Relaxed structures: LaRuNAs

Films of LaRuNAs with (100) faces were cut to different thicknesses. Each has the bulk's composition, and bare surfaces. Indices refer to the conventional cell of the ordered crystal (P4/nmm). The in-plane lattice was held at the bulk's, and all atoms relaxed.

LaRuNAs (P4/nmm), relaxed in PBEsol:
{"group": "P4/nmm", "origin": 2, "cell": {"a": 4.045, "c": 8.281}, "sites": [["As", "2c", 0.25, 0.25, 0.1515], ["La", "2c", 0.25, 0.25, 0.6608], ["N", "2c", 0.25, 0.25, 0.3778], ["Ru", "2a", 0.25, 0.75, 0]]}

The (100) surface of LaRuNAs (P4/nmm), 4.0 Å film, relaxed in r2SCAN:
8
Lattice="4.08 0 0 0 8.3147 0 0 0 15.0223" pbc="T T F"
As 0 1.396 6.205
Ru 2.04 0.217 6.829
La 0 5.546 6.83
N 0 3.153 6.948
N 2.04 5.162 8.074
La 2.04 2.768 8.193
Ru 0 8.098 8.194
As 2.04 6.919 8.817

The (100) surface of LaRuNAs (P4/nmm), 4.0 Å film, relaxed in PBEsol:
8
Lattice="4.0448 0 0 0 8.2812 0 0 0 15.0223" pbc="T T F"
As 0 1.393 6.199
Ru 2.022 0.211 6.828
La 0 5.53 6.849
N 0 3.158 6.934
N 2.022 5.123 8.088
La 2.022 2.751 8.174
Ru 0 8.071 8.194
As 2.022 6.888 8.823

The (100) surface of LaRuNAs (P4/nmm), 6.1 Å film, relaxed in r2SCAN:
12
Lattice="4.08 0 0 0 8.3147 0 0 0 17.0445" pbc="T T F"
As 0 1.324 6.374
Ru 2.04 0.093 6.557
La 0 5.354 6.725
N 0 3.154 6.854
La 2.04 2.717 8.522
N 2.04 5.199 8.522
As 2.04 7.115 8.522
Ru 0 8.272 8.522
N 0 3.154 10.19
La 0 5.354 10.319
Ru 2.04 0.093 10.488
As 0 1.324 10.67

The (100) surface of LaRuNAs (P4/nmm), 6.1 Å film, relaxed in PBEsol:
12
Lattice="4.0448 0 0 0 8.2812 0 0 0 17.0445" pbc="T T F"
As 0 1.324 6.385
Ru 2.022 0.088 6.564
La 0 5.344 6.752
N 0 3.146 6.871
La 2.022 2.703 8.522
N 2.022 5.16 8.522
As 2.022 7.073 8.522
Ru 0 8.239 8.522
N 0 3.146 10.174
La 0 5.344 10.292
Ru 2.022 0.088 10.48
As 0 1.324 10.659

The (100) surface of LaRuNAs (P4/nmm), 8.1 Å film, relaxed in r2SCAN:
16
Lattice="4.08 0 0 0 8.3147 0 0 0 19.0668" pbc="T T F"
As 0 1.383 6.339
Ru 2.04 0.209 6.544
La 0 5.441 6.801
N 0 3.18 6.986
N 2.04 5.235 8.301
La 2.04 2.762 8.389
As 2.04 7.14 8.482
Ru 0 8.309 8.471
Ru 2.04 0.005 10.596
As 0 1.174 10.585
La 0 5.552 10.678
N 0 3.079 10.766
N 2.04 5.135 12.08
La 2.04 2.873 12.266
Ru 0 8.106 12.523
As 2.04 6.932 12.728

The (100) surface of LaRuNAs (P4/nmm), 8.1 Å film, relaxed in PBEsol:
16
Lattice="4.0448 0 0 0 8.2812 0 0 0 19.0668" pbc="T T F"
As 0 1.376 6.356
Ru 2.022 0.193 6.559
La 0 5.421 6.832
N 0 3.171 7.005
N 2.022 5.193 8.314
La 2.022 2.744 8.401
As 2.022 7.095 8.498
Ru 0 8.277 8.476
Ru 2.022 0.004 10.591
As 0 1.186 10.569
La 0 5.537 10.665
N 0 3.088 10.753
N 2.022 5.11 12.062
La 2.022 2.86 12.235
Ru 0 8.088 12.507
As 2.022 6.905 12.71
